Relaxed point defects in GaIn4Na5Mg10Te20 (P21)

Each is one defect in a periodic cell, named by the atoms that it adds and removes. Nearby atoms may have rearranged, and its site needn't be the most stable one. Unless it was free, the lattice is the bulk crystal's, which may come from another functional.

Ga in place of one Mg atom (Ga5In16Mg39Na20Te80, charge -1), relaxed in r2SCAN+rVV10:
160
Lattice="0 15.0461 0 -2.6814 0 18.208 20.5352 0 -0.0066" pbc="T T T"
Na 2.64 3.716 0.186
Te 2.645 6.753 0.238
Na 2.63 11.265 0.182
Te 2.638 14.296 0.241
Te 5.469 2.783 0.586
Te 5.459 10.322 0.599
Mg 5.328 15.032 0.618
Mg 5.307 7.548 0.655
Te 10.87 6.557 1.106
Te 13.374 2.817 1.2
Mg 10.738 3.765 1.19
Te 13.365 10.352 1.209
Mg 10.728 11.304 1.191
Te 10.854 14.091 1.161
In 13.449 0.021 1.423
In 13.443 7.56 1.409
In 18.896 3.791 2.224
In 18.91 11.298 2.216
Mg 1.075 0.014 2.44
Te 19.002 6.579 2.446
Mg 1.099 7.522 2.449
Te 18.992 14.084 2.435
Te 0.938 2.807 2.493
Te 0.96 10.308 2.498
Mg 6.396 3.785 3.017
Mg 6.393 11.242 3.049
Te 6.255 14.038 3.013
Te 6.186 6.582 3.122
Te 9.09 3.023 3.344
Na 9.058 7.498 3.325
Te 9.108 10.531 3.353
Na 9.071 15.026 3.412
Na 14.425 3.725 3.888
Te 14.472 6.779 3.903
Na 14.432 11.261 3.891
Te 14.465 14.31 3.937
Te 17.266 2.798 4.247
Mg 17.16 0.005 4.312
Mg 17.148 7.55 4.296
Te 17.285 10.34 4.265
Te 2.288 14.071 4.718
Te 4.598 2.637 4.772
Te 2.256 6.577 4.804
Mg 2.103 11.288 4.849
Mg 2.056 3.769 4.862
Ga 4.742 15.023 4.906
Te 4.668 10.142 4.972
Ga 4.698 7.498 5.077
In 10.1 3.785 5.849
In 10.113 11.283 5.86
Te 10.193 6.581 5.964
Mg 12.797 0.011 6.083
Mg 12.815 7.53 6.057
Te 10.182 14.074 6.061
Te 12.69 2.801 6.182
Te 12.709 10.319 6.194
Mg 18.25 3.764 6.667
Te 18.105 6.56 6.705
Mg 18.259 11.348 6.678
Te 18.188 14.142 6.732
Te 0.388 3.004 6.988
Na 0.404 7.569 6.992
Te 0.416 10.616 6.998
Na 0.618 14.986 7.087
Te 5.535 14.506 7.312
Te 5.65 6.615 7.38
Na 5.567 3.459 7.521
Na 5.745 11.512 7.49
Mg 8.205 0.007 7.802
Mg 8.306 7.463 7.83
Te 8.516 2.795 7.899
Te 8.483 10.262 7.878
Te 13.882 6.547 8.43
Te 16.395 2.826 8.542
Te 16.412 10.35 8.54
Te 13.901 14.099 8.451
Mg 13.759 3.755 8.576
Mg 13.79 11.313 8.566
In 16.496 0.038 8.734
In 16.468 7.551 8.72
In 1.439 3.803 9.487
In 1.485 11.398 9.49
Te 1.476 6.609 9.634
Mg 4.113 7.556 9.556
Te 4.065 10.345 9.728
Te 1.721 14.139 9.783
Te 3.885 2.595 9.867
Ga 4.565 14.789 10.125
Te 9.339 6.485 10.237
Mg 9.444 11.266 10.297
Te 9.108 14.035 10.264
Mg 9.483 3.695 10.35
Na 11.966 14.953 10.641
Na 12.117 7.557 10.656
Te 12.183 2.965 10.789
Te 12.159 10.591 10.761
Na 17.453 3.767 11.2
Te 17.496 6.807 11.213
Na 17.457 11.252 11.23
Te 17.543 14.298 11.208
Te -0.211 10.352 11.45
Te -0.269 2.793 11.466
Mg -0.345 7.581 11.5
Mg -0.276 15.043 11.495
Te 5.177 6.568 11.941
Mg 5.036 3.791 12.042
Te 7.609 2.722 12.184
Te 7.705 10.249 12.217
Mg 5.04 11.104 12.227
In 7.778 7.473 12.316
In 7.679 14.966 12.474
Te 5.239 13.762 12.906
Ga 13.169 3.752 13.114
Ga 13.125 11.295 13.125
Te 13.204 6.392 13.233
Te 13.223 13.931 13.221
Mg 15.767 7.515 13.308
Mg 15.8 15.033 13.276
Te 15.592 2.793 13.372
Te 15.543 10.315 13.384
Mg 0.633 3.78 13.885
Te 0.512 6.564 13.937
Mg 0.708 11.248 13.907
Te 0.567 14.042 13.96
Te 3.365 3.213 14.255
Na 3.423 7.22 14.309
Te 3.309 10.295 14.312
Na 3.241 0.239 14.461
Na 8.781 3.616 14.8
Te 8.769 6.68 14.818
Na 8.738 11.389 14.802
Te 8.929 14.396 14.933
Te 11.6 10.334 15.029
Te 11.685 2.821 15.051
Mg 11.436 7.518 15.102
Mg 11.604 0.024 15.189
Mg 16.746 3.765 15.727
Te 16.853 6.556 15.681
Mg 16.715 11.288 15.731
Te 16.847 14.077 15.672
Te -1.178 2.786 15.766
Te -1.196 10.34 15.754
In -1.097 7.555 15.969
In -1.086 15.034 15.955
In 4.366 11.277 16.712
In 4.4 3.811 16.786
Mg 7.139 7.552 16.935
Te 6.966 2.766 17.047
Te 4.517 6.591 17.043
Te 6.981 10.335 17.019
Te 4.46 14.067 16.962
Mg 7.091 15.014 16.964
Mg 12.51 3.81 17.525
Mg 12.507 11.284 17.509
Te 12.372 6.597 17.56
Te 12.452 14.078 17.642
Te 15.169 3.04 17.935
Te 15.173 10.511 17.942
Na 15.257 0.024 18.018
Na 15.203 7.482 18.017

In in place of one Te atom (Ga4In17Mg40Na20Te79, charge +1), relaxed in r2SCAN+rVV10:
160
Lattice="0 15.0461 0 -2.6814 0 18.208 20.5352 0 -0.0066" pbc="T T T"
Na 2.358 11.592 0.15
Te 2.707 6.567 0.21
Na 3.187 3.31 0.274
Te 2.817 14.665 0.282
Mg 5.212 7.716 0.581
Te 5.375 10.618 0.583
Mg 5.284 13.534 0.739
In 7.067 1.623 0.905
Mg 10.722 3.772 1.128
Te 10.861 6.545 1.067
Te 13.335 2.824 1.168
Te 13.364 10.333 1.218
Mg 10.766 11.349 1.238
Te 10.8 14.139 1.168
In 13.425 0.038 1.417
In 13.438 7.534 1.407
In 18.894 3.792 2.148
In 18.926 11.277 2.203
Te 0.972 2.864 2.406
Te 19.024 6.571 2.411
Mg 1.138 7.462 2.365
Te 0.989 10.267 2.45
Te 19.052 14.07 2.442
Mg 1.096 0.08 2.474
Te 6.183 6.741 3.06
Mg 6.491 11.112 3.18
Mg 6.55 4.04 3.344
Na 9.128 7.474 3.308
Te 6.352 13.923 3.278
Te 9.118 3.046 3.389
Te 9.184 10.498 3.395
Na 9.174 15.029 3.53
Na 14.445 3.716 3.842
Te 14.458 6.759 3.899
Na 14.432 11.248 3.894
Te 14.465 14.3 3.904
Te 17.296 2.786 4.195
Te 17.28 10.305 4.214
Mg 17.158 0.001 4.268
Mg 17.143 7.516 4.255
Te 4.565 2.593 4.559
Mg 1.99 3.789 4.814
Te 2.271 6.572 4.766
Mg 2.053 11.237 4.829
Te 2.304 14.051 4.751
Te 4.629 10.142 4.984
Ga 4.708 15.012 5.013
Ga 4.686 7.512 5.091
In 10.166 3.816 5.947
In 10.145 11.265 5.931
Te 10.185 6.6 5.978
Mg 12.862 0 6.093
Mg 12.83 7.521 6.062
Te 10.246 14.062 6.112
Te 12.73 2.795 6.174
Te 12.733 10.308 6.22
Mg 18.209 3.761 6.635
Mg 18.202 11.294 6.646
Te 18.059 6.542 6.687
Te 18.081 14.078 6.703
Na 0.367 7.498 6.932
Te 0.36 10.541 6.941
Na 0.4 15.027 6.91
Te 0.373 3.014 6.952
Na 5.587 3.544 7.332
Te 5.669 6.645 7.366
Te 5.662 14.484 7.41
Na 5.741 11.453 7.492
Mg 8.384 0.068 7.895
Te 8.493 2.854 7.94
Mg 8.324 7.502 7.864
Te 8.491 10.299 7.945
Te 13.855 6.534 8.443
Te 16.397 2.804 8.533
Te 16.399 10.322 8.536
Te 13.893 14.089 8.482
Mg 13.769 3.75 8.594
Mg 13.79 11.304 8.604
In 16.439 7.529 8.725
In 16.484 0.018 8.762
In 1.417 11.312 9.422
In 1.368 3.79 9.465
Mg 4.068 7.519 9.545
Te 1.433 6.584 9.602
Te 1.438 14.105 9.584
Mg 4.032 0.052 9.67
Te 4.006 10.317 9.684
Te 3.964 2.833 9.776
Te 9.332 6.579 10.287
Te 9.273 14.091 10.321
Mg 9.485 3.797 10.398
Mg 9.467 11.293 10.375
Na 12.153 7.55 10.705
Te 12.168 3.001 10.8
Te 12.168 10.585 10.802
Na 12.127 15.001 10.754
Na 17.407 3.738 11.215
Te 17.475 6.78 11.213
Na 17.435 11.233 11.211
Te 17.499 14.279 11.252
Te -0.286 2.769 11.455
Mg -0.382 7.567 11.487
Te -0.222 10.348 11.453
Mg -0.341 15.026 11.528
Te 5.145 6.622 11.939
Te 5.081 14.065 12.043
Mg 5.031 11.256 12.099
Te 7.6 2.857 12.233
Mg 4.98 3.851 12.17
In 7.649 0.067 12.337
Te 7.663 10.346 12.278
In 7.732 7.543 12.354
Ga 13.147 3.753 13.143
Ga 13.141 11.265 13.165
Te 13.214 6.382 13.283
Mg 15.781 7.5 13.336
Te 13.233 13.898 13.349
Te 15.571 2.778 13.419
Te 15.565 10.302 13.394
Mg 15.8 15.026 13.359
Mg 0.67 3.776 13.858
Te 0.516 6.569 13.903
Mg 0.705 11.257 13.905
Te 0.671 14.061 13.952
Na 3.407 0.281 14.244
Te 3.368 10.404 14.222
Na 3.401 7.282 14.292
Te 3.344 3.276 14.355
Te 8.715 6.672 14.833
Na 8.82 11.401 14.855
Te 8.716 14.427 14.852
Te 11.592 2.832 15.04
Na 8.618 3.564 14.999
Mg 11.447 0.038 15.149
Mg 11.401 7.468 15.126
Te 11.615 10.281 15.052
Te 16.867 6.549 15.713
Mg 16.778 11.276 15.71
Te 16.967 14.074 15.718
Mg 16.784 3.757 15.751
Te -1.134 10.293 15.784
In -0.998 0.075 15.893
Te -1.087 2.864 15.854
In -1.063 7.485 15.982
In 4.459 11.271 16.621
Mg 7.092 7.577 16.934
Te 4.418 14.113 16.899
Mg 7.085 0.086 16.997
Te 4.438 6.793 17.047
Te 7.028 10.372 17.069
Te 6.553 2.83 17.188
In 3.664 3.997 17.191
Mg 12.512 3.784 17.499
Mg 12.495 11.27 17.515
Te 12.383 6.573 17.575
Te 12.33 14.067 17.584
Te 15.162 2.965 17.9
Te 15.186 10.564 17.912
Na 15.198 7.533 18.008
Na 15.193 14.966 18.008

In in place of one Te atom (Ga4In17Mg40Na20Te79, charge +3), loosely relaxed in r2SCAN+rVV10:
160
Lattice="0 15.0461 0 -2.6814 0 18.208 20.5352 0 -0.0066" pbc="T T T"
Na 2.585 3.715 0.238
Te 2.703 6.732 0.278
Na 2.632 11.359 0.289
Te 2.668 14.39 0.269
Te 5.455 2.764 0.609
Te 5.45 10.301 0.628
Mg 5.341 7.522 0.727
Mg 5.359 14.971 0.746
Te 10.847 6.516 1.188
Te 13.377 10.295 1.223
Te 10.887 14.045 1.201
Te 13.417 2.76 1.32
Mg 10.759 11.26 1.277
Mg 10.835 3.736 1.369
In 13.45 7.515 1.457
In 13.487 15.005 1.472
In 18.891 11.197 2.236
In 18.825 3.77 2.254
Te 18.961 6.558 2.341
Mg 1.063 7.475 2.448
Te 18.978 13.99 2.406
Te 0.854 2.751 2.505
Te 0.962 10.246 2.529
Mg 1.036 15.007 2.476
Mg 6.394 3.749 3.084
Mg 6.387 11.144 3.12
Te 6.245 6.533 3.186
Te 6.221 13.964 3.19
Te 9.1 10.502 3.417
Na 9.054 14.996 3.385
Te 9.056 2.995 3.451
Na 9.117 7.481 3.458
Te 14.445 6.668 3.934
Na 14.404 11.243 3.901
Te 14.457 14.281 3.994
Na 14.36 3.611 4.075
Mg 17.11 7.485 4.232
Te 17.239 2.725 4.256
Te 17.236 10.261 4.272
Mg 17.16 14.976 4.282
Te 4.437 2.531 4.61
Te 2.233 6.487 4.798
Te 2.249 13.97 4.776
Mg 1.913 3.715 4.867
Mg 2.083 11.168 4.891
Te 4.657 10.034 5.041
Ga 4.633 14.979 4.983
Ga 4.662 7.396 5.093
In 10.098 11.281 5.926
In 10.01 3.826 5.971
Te 10.142 14.085 6.028
Te 10.214 6.595 6.112
Mg 12.866 7.535 6.083
Mg 12.777 14.981 6.144
Te 12.697 10.31 6.219
Te 12.531 2.727 6.334
Mg 18.232 3.75 6.615
Te 18.111 6.52 6.652
Mg 18.15 11.216 6.72
Te 18.069 14.007 6.72
Na 0.355 7.625 6.867
Te 0.354 10.626 7.022
Na 0.392 14.877 6.966
Te 0.352 2.907 7.05
Na 5.49 3.229 7.246
Te 5.622 14.533 7.405
Te 5.633 6.543 7.465
Na 5.713 11.496 7.504
Mg 8.258 7.558 7.823
Mg 8.346 0.066 7.892
Te 8.467 10.322 7.984
Te 8.409 2.901 8.131
Te 16.293 2.793 8.359
Te 13.901 6.602 8.504
Te 13.869 13.946 8.487
In 16.395 0.016 8.648
Mg 13.739 3.842 8.571
Mg 13.83 11.137 8.63
Te 16.483 10.228 8.739
In 16.554 7.423 8.761
In 1.361 3.982 9.404
In 1.399 11.376 9.5
Mg 4.046 0.171 9.624
Te 1.413 6.751 9.556
Mg 4.062 7.625 9.588
Te 4.003 10.395 9.744
Te 1.469 14.188 9.676
Te 3.99 2.993 9.947
Mg 6.513 4.6 10.208
Te 8.975 6.367 10.298
Te 9.346 14.095 10.278
Mg 9.535 11.295 10.378
Mg 9.691 3.589 10.577
Na 11.933 7.344 10.692
Na 12.18 15.01 10.723
Te 12.177 10.42 10.819
Te 12.354 2.994 10.863
Na 17.574 3.125 10.99
Te 17.622 6.47 11.229
Te 17.525 14.61 11.2
Na 17.454 11.567 11.3
Mg -0.304 0.194 11.536
Te -0.279 10.407 11.506
Mg -0.342 7.636 11.554
Te 0.097 3 11.751
Te 5.132 6.446 11.921
Te 5.179 14.182 11.936
Mg 5.084 11.392 12.094
Te 7.577 2.883 12.231
In 7.763 0.091 12.304
Te 7.682 10.406 12.296
In 7.647 7.632 12.461
In 3.184 3.694 12.981
Ga 13.21 11.193 13.132
Ga 13.276 3.791 13.215
Mg 15.847 7.464 13.197
Te 13.251 6.416 13.29
Te 13.268 13.841 13.274
Mg 15.776 0.035 13.36
Te 15.713 2.855 13.441
Te 15.656 10.252 13.374
Mg -1.311 4.693 13.705
Te 0.727 6.577 13.943
Mg 0.664 11.358 13.926
Te 0.535 14.15 13.936
Na 3.52 7.706 14.169
Te 3.408 10.727 14.299
Na 3.464 14.173 14.345
Na 8.894 3.727 14.785
Te 8.788 14.439 14.821
Te 8.756 6.754 14.862
Na 8.865 11.402 14.911
Te 11.733 2.746 15.046
Te 11.676 10.312 15.057
Mg 11.464 7.532 15.156
Mg 11.542 14.98 15.155
Te 17.263 6.329 15.368
Te 16.862 14.041 15.699
Te -1.168 2.81 15.798
Te -1.137 10.416 15.837
Mg 16.707 11.244 15.776
Mg 16.718 3.567 15.949
In -1.104 0.014 15.974
In -0.842 7.67 16.009
Te 4.459 6.612 16.912
In 4.459 11.306 16.875
Mg 7.149 7.534 17.032
Mg 7.177 14.997 17.04
Te 7.155 2.78 17.103
Te 7.035 10.314 17.074
Te 4.545 14.107 17.094
In 4.735 3.944 17.389
Mg 12.41 3.779 17.551
Te 12.365 6.554 17.589
Mg 12.577 11.197 17.558
Te 12.384 13.995 17.617
Na 15.339 7.216 17.726
Te 15.043 2.98 18.015
Te 15.215 10.321 17.955
Na 15.193 15.001 18.016

In in place of one Te atom (Ga4In17Mg40Na20Te79, charge -1), relaxed in r2SCAN+rVV10:
160
Lattice="0 15.0461 0 -2.6814 0 18.208 20.5352 0 -0.0066" pbc="T T T"
Na 2.605 3.655 0.198
Na 2.655 11.325 0.231
Te 2.672 6.718 0.281
Te 2.661 14.354 0.262
Te 5.501 2.8 0.6
Te 5.481 10.304 0.606
Mg 5.343 0.009 0.676
Mg 5.33 7.506 0.691
Te 13.387 2.768 1.091
Te 10.873 6.544 1.131
Te 10.881 14.057 1.118
Mg 10.765 3.757 1.155
Te 13.375 10.313 1.207
Mg 10.75 11.267 1.188
In 13.472 7.518 1.364
In 13.476 15.031 1.403
In 18.879 11.295 2.223
In 18.86 3.764 2.441
Te 18.986 14.092 2.404
Mg 1.082 0.006 2.48
Mg 1.104 7.524 2.461
Te 0.945 10.317 2.499
Te 0.942 2.788 2.584
Te 19.026 6.567 2.564
Mg 6.407 3.746 3.057
Mg 6.411 11.264 3.05
Te 6.213 6.55 3.169
Te 6.201 14.069 3.158
Te 9.113 3.031 3.313
Na 9.068 15.036 3.324
Na 9.083 7.482 3.358
Te 9.109 10.526 3.357
Na 14.46 3.747 3.732
Te 14.478 6.783 3.883
Na 14.427 11.208 3.88
Te 14.471 14.253 3.91
Te 17.274 10.338 4.293
Mg 17.145 15.023 4.297
Mg 17.142 7.555 4.354
Te 17.212 2.759 4.452
Te 2.263 6.539 4.809
Te 2.262 14.066 4.822
Te 4.635 2.616 4.917
Mg 2.061 3.735 4.921
Te 4.61 10.136 4.88
Mg 2.043 11.268 4.869
Ga 4.674 7.505 5.062
Ga 4.689 15.029 5.077
In 10.148 3.772 5.823
In 10.142 11.316 5.847
Te 12.743 2.78 6.029
Te 10.206 6.571 6.004
Mg 12.828 7.557 6.028
Te 10.197 14.107 5.961
Mg 12.831 15.032 6.068
Te 12.722 10.343 6.213
Mg 18.177 11.3 6.739
Te 18.045 14.083 6.746
Te 18.081 6.554 6.77
Mg 18.149 3.766 6.864
Te 0.331 3.019 7.021
Na 0.391 7.51 6.967
Te 0.346 10.553 6.993
Na 0.365 15.025 6.985
Te 5.634 6.811 7.418
Te 5.66 14.295 7.427
Na 5.625 3.776 7.527
Na 5.683 11.251 7.471
Te 8.451 2.772 7.794
Mg 8.315 7.58 7.808
Te 8.523 10.361 7.902
Mg 8.366 15.025 7.857
Te 13.893 6.519 8.36
Mg 13.743 3.724 8.453
Te 13.833 14.099 8.499
Te 16.378 10.303 8.626
Mg 13.758 11.3 8.638
In 16.43 0.039 8.787
Te 16.386 2.839 8.837
In 16.449 7.502 8.813
In 1.324 3.787 9.518
In 1.372 11.307 9.49
Mg 4.073 0.007 9.639
Mg 4.031 7.541 9.638
Te 1.408 6.582 9.651
Te 1.451 14.105 9.651
Te 3.917 2.791 9.814
Te 3.97 10.33 9.769
Mg 9.374 3.79 10.215
Te 9.177 6.568 10.23
Te 9.4 14.106 10.285
Mg 9.5 11.298 10.357
Na 12.033 7.393 10.541
Te 12.045 3.191 10.576
Na 12.209 0.202 10.818
Te 12.135 10.419 10.755
Te 17.551 14.223 11.206
Te 17.439 6.641 11.292
Na 17.455 11.2 11.283
Te -0.377 2.852 11.516
Te -0.228 10.273 11.52
Mg -0.347 0.062 11.552
Mg -0.419 7.475 11.573
Na 17.074 3.527 11.775
Te 5.085 6.571 12.024
Te 5.187 14.087 12.009
Mg 5.057 11.299 12.14
Te 7.674 2.854 12.227
Mg 5.041 3.782 12.166
In 7.769 0.058 12.313
Te 7.668 10.334 12.251
In 7.683 7.528 12.359
Ga 13.689 3.988 12.603
Ga 13.059 11.143 13.132
Te 13.148 6.569 13.164
Mg 15.72 7.558 13.339
Te 13.185 13.737 13.252
Mg 15.75 14.815 13.278
Te 15.546 10.326 13.422
Mg 0.685 3.752 13.932
Mg 0.692 11.324 13.922
Te 0.59 6.547 13.989
Te 0.598 14.113 13.973
In 15.15 2.356 14.101
Te 3.373 2.989 14.283
Na 3.412 7.521 14.335
Te 3.382 10.565 14.278
Na 3.468 14.986 14.33
Na 9.189 3.521 14.804
Te 8.718 6.61 14.799
Te 8.829 14.431 14.834
Te 12.19 2.698 14.886
Na 8.793 11.403 14.851
Mg 11.385 7.47 15.085
Te 11.566 10.25 15.092
Mg 11.586 15.03 15.132
Te -1.211 2.821 15.743
Te 16.899 6.68 15.72
Te 16.902 13.962 15.721
Mg 16.693 3.917 15.823
Te -1.117 10.357 15.807
Mg 16.743 11.19 15.797
In -1.107 0.031 15.965
In -1.029 7.573 16.012
In 4.427 3.785 16.755
In 4.43 11.289 16.777
Mg 7.129 7.478 16.947
Mg 7.133 0.047 16.979
Te 7.039 2.836 16.956
Te 4.479 6.573 16.999
Te 7.012 10.278 17.02
Te 4.515 14.083 17.019
Mg 12.618 3.691 17.455
Te 12.346 6.488 17.513
Mg 12.53 11.243 17.514
Te 12.439 14.035 17.597
Na 15.245 0.079 17.953
Te 15.165 10.401 17.984
Te 15.273 3.098 18.111
Na 15.179 7.332 18.105

In in place of one Te atom (Ga4In17Mg40Na20Te79, charge -3), relaxed in r2SCAN+rVV10:
160
Lattice="0 15.0461 0 -2.6814 0 18.208 20.5352 0 -0.0066" pbc="T T T"
Na 2.621 10.569 0.03
Na 18.012 7.187 0.093
Te 2.42 13.705 0.126
Te 2.671 7.04 0.215
Mg 5.04 14.645 0.535
Mg 5.426 7.653 0.656
Te 5.564 10.425 0.658
Te 13.257 2.776 1.051
Te 10.913 6.503 1.109
In 5.277 2.234 1.24
Mg 10.604 3.705 1.171
Te 13.369 10.337 1.192
Mg 10.736 11.289 1.21
Te 10.82 14.074 1.165
In 13.427 0.002 1.39
In 13.476 7.535 1.389
Te 2.349 2.683 2.039
In 18.951 11.468 2.236
Mg 1.353 0.109 2.305
In 19.472 3.125 2.479
Mg 1.027 7.568 2.502
Te 0.965 10.373 2.539
Te 19.122 14.265 2.469
Te 19.193 6.248 2.669
Te 6.25 6.626 3.136
Mg 6.479 11.313 3.135
Mg 6.341 3.796 3.244
Te 6.169 14.067 3.173
Na 8.974 0.099 3.34
Na 9.141 7.398 3.37
Te 9.159 10.474 3.399
Te 9.105 3.119 3.471
Na 14.345 3.834 3.68
Te 14.556 6.863 3.894
Na 14.492 11.17 3.859
Te 14.469 14.217 3.863
Mg 17.325 7.509 4.222
Te 17.347 10.331 4.239
Mg 17.117 0.109 4.307
Te 17.039 2.819 4.301
Mg 2.438 3.698 4.616
Te 2.374 6.537 4.742
Mg 2.09 11.42 4.843
Te 2.302 14.208 4.806
Te 4.617 10.216 4.89
Ga 4.728 7.59 5.001
Ga 4.767 0.049 5.149
Te 4.902 2.671 5.44
In 10.219 11.359 5.838
In 10.284 3.769 5.895
Mg 12.877 0.041 6.011
Te 10.29 6.585 6.043
Mg 12.896 7.565 6.05
Te 10.223 14.155 5.965
Te 12.893 2.831 6.157
Te 12.793 10.36 6.221
Te 0.407 3.164 6.648
Mg 18.133 3.756 6.595
Mg 18.238 11.314 6.673
Te 18.085 14.1 6.719
Te 18.06 6.572 6.757
Na 0.411 7.425 6.837
Na 0.369 0.145 6.912
Te 0.398 10.509 6.908
Te 5.722 6.927 7.382
Na 5.792 11.146 7.476
Te 5.714 14.179 7.471
Mg 8.42 7.584 7.846
Na 6.006 3.974 7.928
Te 8.647 10.361 7.923
Mg 8.365 15.012 7.888
Te 8.723 2.736 7.976
Te 13.888 14.14 8.438
Te 13.896 6.575 8.452
Mg 13.902 3.774 8.576
Te 16.447 10.397 8.626
Mg 13.826 11.356 8.611
Te 16.529 2.857 8.741
In 16.495 0.058 8.775
In 16.466 7.595 8.762
In 1.405 3.755 9.209
In 1.42 11.313 9.372
Te 1.439 14.102 9.544
Te 1.463 6.556 9.552
Mg 4.068 7.584 9.565
Mg 4.097 14.985 9.637
Te 3.949 2.73 9.721
Te 4.01 10.362 9.755
Te 9.3 6.562 10.291
Mg 9.522 3.773 10.416
Mg 9.48 11.301 10.404
Te 9.256 14.081 10.375
Na 12.08 0.03 10.668
Na 12.125 7.527 10.677
Te 12.215 3.059 10.757
Te 12.177 10.57 10.787
Te -0.271 2.74 11.222
Te 17.477 6.901 11.285
Te 17.468 14.22 11.258
Na 17.49 3.878 11.418
Te -0.146 10.302 11.431
Na 17.497 11.153 11.363
Mg -0.317 7.517 11.491
Mg -0.369 15.006 11.483
Te 5.141 6.558 11.911
Mg 4.907 3.761 12.118
Te 5.056 14.072 12.113
Te 7.582 2.864 12.221
Mg 5.007 11.264 12.196
Te 7.652 10.32 12.27
In 7.633 0.07 12.407
In 7.71 7.509 12.381
Ga 13.118 3.749 13.137
Ga 13.085 11.28 13.166
Te 13.181 6.392 13.268
Te 13.127 13.921 13.268
Mg 15.721 15.007 13.321
Te 15.522 2.763 13.4
Mg 15.736 7.523 13.412
Te 15.494 10.321 13.465
Mg 0.666 3.59 13.698
Te 0.481 6.417 13.904
Mg 0.796 11.285 13.86
Te 0.609 14.064 13.914
Te 3.319 3.209 14.278
Na 3.384 7.163 14.299
Te 3.384 10.295 14.272
Na 3.378 0.219 14.391
Te 8.735 6.641 14.837
Na 8.768 11.453 14.856
Te 8.666 14.478 14.946
Te 11.516 2.844 14.997
Na 8.49 3.536 15.075
Mg 11.402 7.488 15.144
Te 11.567 10.312 15.068
Mg 11.422 0.041 15.173
Te -1.271 10.3 15.487
Te -1.23 2.663 15.586
Te 16.837 6.495 15.736
Te 16.785 14.055 15.692
Mg 16.659 3.66 15.809
Mg 16.656 11.28 15.827
In -1.127 7.533 15.875
In -1.099 14.925 15.97
In 4.473 11.203 16.706
Te 4.404 13.969 16.93
Te 4.473 6.624 17.01
Mg 7.08 7.476 16.976
Te 7.075 10.263 17.035
Mg 6.919 0.117 17.102
Te 6.459 2.825 17.225
In 3.642 3.796 17.252
Mg 12.543 3.745 17.462
Mg 12.561 11.251 17.531
Te 12.425 6.576 17.557
Te 12.404 14.056 17.572
Na 0.368 4.104 17.721
Na 15.203 0.16 18.038
Te 15.155 3.152 18.023
Te 15.199 10.396 18.043
